Relaxed surfaces of SnGe2Ca3B6O18 (P-1)

Miller indices refer to the conventional cell with roughly a = 7.6 Å, b = 4.8 Å, c = 10.9 Å, alpha = 77.4°, beta = 125.3°, gamma = 90.0°. A slab's termination, or an adsorbate's site, needn't be the most stable one. Unless it was free, the lattice is the bulk crystal's, which may come from another functional.

A (001) slab with H2O added as an adsorbate (12 B, 6 Ca, 4 Ge, 2 H, 37 O and 2 Sn atoms), relaxed in r2SCAN with the first 20 atoms held:
63
Lattice="4.7454 7.6401 0 -4.7623 7.6401 0 0 0 22.8002" pbc="T T F"
O -0.371 1.775 6.524
O -0.383 9.418 6.523
O 0.99 5.555 6.656
O 0.982 13.196 6.654
B 0.05 2.873 7.12
Ca -2.386 8.507 7.145
Ca 2.37 8.505 7.146
B 0.04 10.513 7.121
O 1.466 3.095 7.237
O -1.299 6.193 7.208
O 3.455 6.192 7.208
O 1.457 10.735 7.235
B 0.089 6.285 7.384
B 0.08 13.926 7.383
Ge -2.38 4.686 7.507
Ge 2.374 4.686 7.51
O -0.793 3.753 7.858
O -0.802 11.392 7.862
O -4.165 7.241 8.245
O 0.589 7.241 8.245
O -2.923 4.906 9.239
O 1.859 4.904 9.243
O -1.631 8.662 9.428
O 3.111 8.682 9.395
Sn -0.007 0.02 10.137
O 0.998 1.769 10.089
Ca -0.002 3.817 10.116
B -2.37 5.84 10.097
B 2.4 5.843 10.102
O 0.977 9.408 10.117
O -1.015 5.877 10.205
Sn -0.014 7.638 10.161
B -2.408 9.431 10.249
B 2.333 9.452 10.202
Ca -0.062 11.454 10.183
O -1.009 13.535 10.202
O -3.152 6.623 10.891
O 1.612 6.61 10.9
O -1.849 10.304 11.147
O 2.898 10.386 11.055
O 4.119 8.059 12.049
O -0.523 7.945 12.133
O 0.78 3.878 12.327
O 0.834 11.58 12.45
Ge 2.391 10.634 12.78
B -0.087 1.358 12.902
B -0.059 8.98 12.933
Ge -2.391 10.622 12.925
O -1.433 12.225 12.948
O -1.421 4.605 13.041
B -0.006 4.702 13.148
Ca -2.46 6.814 13.106
Ca 2.403 6.774 13.111
O -3.472 9.046 13.082
O 1.334 9.11 13.087
B -0.049 12.447 13.159
O -0.95 2.141 13.642
O -0.952 9.719 13.641
O 0.342 13.538 13.796
O 0.571 5.586 13.976
H 1.354 4.381 14.689
O 1.796 3.466 14.815
H 1.073 2.86 15.037

A (001) slab with H2O added as an adsorbate (12 B, 6 Ca, 4 Ge, 2 H, 37 O and 2 Sn atoms), relaxed in r2SCAN with the first 20 atoms held:
63
Lattice="4.7454 7.6401 0 -4.7623 7.6401 0 0 0 22.8002" pbc="T T F"
O -0.371 1.775 6.524
O -0.383 9.418 6.523
O 0.99 5.555 6.656
O 0.982 13.196 6.654
B 0.05 2.873 7.12
Ca -2.386 8.507 7.145
Ca 2.37 8.505 7.146
B 0.04 10.513 7.121
O 1.466 3.095 7.237
O -1.299 6.193 7.208
O 3.455 6.192 7.208
O 1.457 10.735 7.235
B 0.089 6.285 7.384
B 0.08 13.926 7.383
Ge -2.38 4.686 7.507
Ge 2.374 4.686 7.51
O -0.793 3.753 7.858
O -0.802 11.392 7.862
O -4.165 7.241 8.245
O 0.589 7.241 8.245
O -2.912 4.913 9.237
O 1.85 4.911 9.244
O -1.632 8.629 9.384
O 3.111 8.694 9.411
Sn -0.008 0.015 10.136
O 0.999 1.77 10.052
Ca -0.02 3.818 10.128
B -2.365 5.849 10.102
B 2.394 5.842 10.114
O 0.97 9.406 10.114
O -1.011 5.873 10.214
Sn -0.009 7.629 10.169
B -2.409 9.417 10.167
B 2.325 9.456 10.217
Ca -0.011 11.474 10.163
O -1.013 13.528 10.22
O -3.154 6.626 10.887
O 1.615 6.608 10.918
O -1.843 10.324 11.041
O 2.868 10.401 11.077
O 4.143 8.083 12.037
O -0.587 7.995 12.098
O 0.773 3.847 12.382
O 0.809 11.605 12.484
Ge -2.396 10.569 12.755
Ge 2.371 10.632 12.817
B -0.104 1.382 12.913
B -0.099 8.988 12.922
O -1.512 12.159 12.972
O -1.421 4.579 13.108
O -3.48 9.092 13.1
O 1.287 9.115 13.101
B 0.002 4.704 13.208
Ca -2.543 6.803 13.196
Ca 2.478 6.752 13.165
B -0.126 12.429 13.168
O -0.997 9.751 13.625
O -0.997 2.104 13.659
O 0.165 13.569 13.768
O 0.568 5.68 13.91
H -0.459 6.493 14.805
O -1.269 7 15.139
H -0.975 7.861 15.447

A (001) slab with H2O added as an adsorbate (12 B, 6 Ca, 4 Ge, 2 H, 37 O and 2 Sn atoms), relaxed in r2SCAN with the first 20 atoms held:
63
Lattice="4.7454 7.6401 0 -4.7623 7.6401 0 0 0 22.8002" pbc="T T F"
O -0.371 1.775 6.524
O -0.383 9.418 6.523
O 0.99 5.555 6.656
O 0.982 13.196 6.654
B 0.05 2.873 7.12
Ca -2.386 8.507 7.145
Ca 2.37 8.505 7.146
B 0.04 10.513 7.121
O 1.466 3.095 7.237
O -1.299 6.193 7.208
O 3.455 6.192 7.208
O 1.457 10.735 7.235
B 0.089 6.285 7.384
B 0.08 13.926 7.383
Ge -2.38 4.686 7.507
Ge 2.374 4.686 7.51
O -0.793 3.753 7.858
O -0.802 11.392 7.862
O -4.165 7.241 8.245
O 0.589 7.241 8.245
O -2.934 4.901 9.238
O 1.863 4.9 9.244
O -1.635 8.66 9.446
O 3.099 8.692 9.389
Sn -0.007 0.035 10.12
O 0.995 1.781 10.079
Ca 0.007 3.825 10.119
B -2.38 5.836 10.092
B 2.401 5.848 10.095
O 0.969 9.41 10.137
O -1.024 5.875 10.201
Sn -0.018 7.635 10.167
B 2.326 9.463 10.197
Ca -0.1 11.452 10.213
O -1.01 13.554 10.184
B -2.412 9.428 10.276
O -3.162 6.623 10.883
O 1.61 6.603 10.902
O 2.9 10.403 11.041
O -1.86 10.274 11.193
O 4.115 8.07 12.027
O -0.504 7.893 12.163
O 0.781 3.905 12.359
O 0.875 11.587 12.459
Ge 2.397 10.619 12.77
O -1.393 12.228 12.82
B -0.078 1.372 12.881
B -0.031 8.945 12.94
O -3.47 9.034 13.024
Ge -2.39 10.616 13.014
O -1.414 4.626 13.065
Ca 2.521 6.773 13.06
Ca -2.509 6.853 13.088
O 1.362 9.081 13.066
B -0.042 12.456 13.118
B -0.033 4.637 13.177
O -0.944 2.158 13.61
O -0.904 9.695 13.654
O 0.304 13.555 13.777
O 0.562 5.518 14.102
H 1.173 4.881 14.594
O 1.899 3.454 14.739
H -2.115 10.894 15.309

A (001) slab with NH3 added as an adsorbate (12 B, 6 Ca, 4 Ge, 3 H, 1 N, 36 O and 2 Sn atoms), relaxed in r2SCAN with the first 20 atoms held:
64
Lattice="4.7454 7.6401 0 -4.7623 7.6401 0 0 0 22.8002" pbc="T T F"
O -0.371 1.775 6.524
O -0.383 9.418 6.523
O 0.99 5.555 6.656
O 0.982 13.196 6.654
B 0.05 2.873 7.12
Ca -2.386 8.507 7.145
Ca 2.37 8.505 7.146
B 0.04 10.513 7.121
O 1.466 3.095 7.237
O -1.299 6.193 7.208
O 3.455 6.192 7.208
O 1.457 10.735 7.235
B 0.089 6.285 7.384
B 0.08 13.926 7.383
Ge -2.38 4.686 7.507
Ge 2.374 4.686 7.51
O -0.793 3.753 7.858
O -0.802 11.392 7.862
O -4.165 7.241 8.245
O 0.589 7.241 8.245
O -2.905 4.912 9.242
O 1.843 4.913 9.239
O 3.122 8.632 9.387
O -1.643 8.69 9.408
O 0.98 1.767 10.115
B -2.36 5.843 10.11
B 2.388 5.85 10.104
Sn -0.017 7.655 10.137
O 0.989 9.411 10.051
Ca -0.024 11.462 10.132
Ca -0.005 3.834 10.162
O -1.005 5.888 10.215
B 2.343 9.419 10.17
B -2.426 9.455 10.215
O -1.02 13.516 10.219
Sn -0.017 15.273 10.168
O -3.14 6.61 10.914
O 1.6 6.627 10.888
O 2.908 10.329 11.043
O -1.878 10.396 11.075
O -0.608 8.074 12.041
O 4.169 8.004 12.101
O 0.764 11.492 12.388
O 0.816 3.957 12.471
Ge -2.378 10.631 12.813
Ge 2.355 10.579 12.757
B -0.089 1.357 12.925
B -0.108 9.016 12.915
O -1.496 4.527 12.982
O -3.466 9.119 13.107
O 1.278 9.092 13.097
O -1.435 12.214 13.115
B -0.104 4.784 13.172
Ca -2.303 6.755 13.161
Ca 2.244 6.794 13.19
B -0.008 12.364 13.209
O -0.99 2.115 13.63
O -1.003 9.738 13.66
O 0.212 5.908 13.79
O 0.541 13.355 13.888
H -0.617 14.286 15.18
N 3.282 7.158 15.398
H 3.521 8.13 15.557
H 2.898 6.788 16.257

A (001) slab with NH3 added as an adsorbate (12 B, 6 Ca, 4 Ge, 3 H, 1 N, 36 O and 2 Sn atoms), relaxed in r2SCAN with the first 20 atoms held:
64
Lattice="4.7454 7.6401 0 -4.7623 7.6401 0 0 0 22.8002" pbc="T T F"
O -0.371 1.775 6.524
O -0.383 9.418 6.523
O 0.99 5.555 6.656
O 0.982 13.196 6.654
B 0.05 2.873 7.12
Ca -2.386 8.507 7.145
Ca 2.37 8.505 7.146
B 0.04 10.513 7.121
O 1.466 3.095 7.237
O -1.299 6.193 7.208
O 3.455 6.192 7.208
O 1.457 10.735 7.235
B 0.089 6.285 7.384
B 0.08 13.926 7.383
Ge -2.38 4.686 7.507
Ge 2.374 4.686 7.51
O -0.793 3.753 7.858
O -0.802 11.392 7.862
O -4.165 7.241 8.245
O 0.589 7.241 8.245
O -2.921 4.902 9.24
O 1.854 4.901 9.239
O -1.636 8.69 9.44
O 3.114 8.676 9.391
Sn -0.006 0.014 10.14
O 0.99 1.772 10.111
Ca 0.002 3.824 10.14
B -2.372 5.838 10.098
B 2.395 5.844 10.093
O 0.984 9.412 10.106
O -1.017 5.883 10.21
Sn -0.021 7.65 10.15
B 2.339 9.448 10.195
Ca -0.067 11.449 10.184
O -1.015 13.53 10.201
B -2.417 9.447 10.272
O -3.155 6.615 10.893
O 1.603 6.614 10.882
O 2.908 10.372 11.058
O -1.867 10.328 11.172
O -0.536 7.98 12.108
O 4.107 8.025 12.051
O 0.781 3.907 12.378
O 0.822 11.549 12.441
Ge 2.393 10.616 12.781
B -0.09 1.327 12.896
B -0.063 8.982 12.937
Ge -2.414 10.626 12.958
O -1.419 12.232 13.009
O -1.444 4.579 13.063
Ca -2.419 6.797 13.104
Ca 2.349 6.778 13.076
O -3.475 9.02 13.051
O 1.329 9.099 13.1
B -0.03 4.745 13.168
B -0.024 12.43 13.181
O -0.951 2.11 13.64
O -0.957 9.7 13.673
O 0.417 13.485 13.845
O 0.472 5.725 13.919
N 1.8 3.369 14.896
H 1.448 4.332 14.942
H 1.053 2.733 15.157
H -2.153 10.877 15.49

A (001) slab (12 B, 6 Ca, 4 Ge, 36 O and 2 Sn atoms), relaxed in r2SCAN with the first 20 atoms held:
60
Lattice="4.7454 7.6401 0 -4.7623 7.6401 0 0 0 22.8002" pbc="T T F"
O -0.371 1.775 6.524
O -0.383 9.418 6.523
O 0.99 5.555 6.656
O 0.982 13.196 6.654
B 0.05 2.873 7.12
Ca -2.386 8.507 7.145
Ca 2.37 8.505 7.146
B 0.04 10.513 7.121
O 1.466 3.095 7.237
O -1.299 6.193 7.208
O 3.455 6.192 7.208
O 1.457 10.735 7.235
B 0.089 6.285 7.384
B 0.08 13.926 7.383
Ge -2.38 4.686 7.507
Ge 2.374 4.686 7.51
O -0.793 3.753 7.858
O -0.802 11.392 7.862
O -4.165 7.241 8.245
O 0.589 7.241 8.245
O -2.909 4.913 9.239
O 1.844 4.914 9.24
O -1.638 8.666 9.397
O 3.117 8.666 9.397
O 0.988 1.767 10.082
Ca -0.009 3.822 10.149
B -2.362 5.844 10.106
B 2.392 5.844 10.107
Sn -0.014 7.642 10.15
O 0.979 9.407 10.082
O -1.007 5.877 10.219
Sn 4.74 7.642 10.15
B -2.42 9.44 10.193
B 2.334 9.44 10.193
Ca -0.018 11.463 10.151
O -1.016 13.518 10.219
O -3.146 6.617 10.902
O 1.608 6.617 10.903
O -1.871 10.369 11.06
O 2.883 10.37 11.06
O -0.615 8.042 12.056
O 4.138 8.043 12.055
O 0.776 3.892 12.439
O 0.767 11.532 12.439
Ge -2.401 10.598 12.79
Ge 2.353 10.598 12.79
B -0.107 1.359 12.916
B -0.115 8.999 12.916
O -1.483 4.549 13.063
O -3.481 9.091 13.092
O 1.273 9.092 13.092
O -1.492 12.19 13.063
B -0.068 4.771 13.179
Ca -2.397 6.778 13.153
Ca 2.356 6.778 13.153
B -0.076 12.411 13.179
O -1.008 2.09 13.645
O -1.016 9.73 13.645
O 0.355 5.867 13.777
O 0.346 13.507 13.777
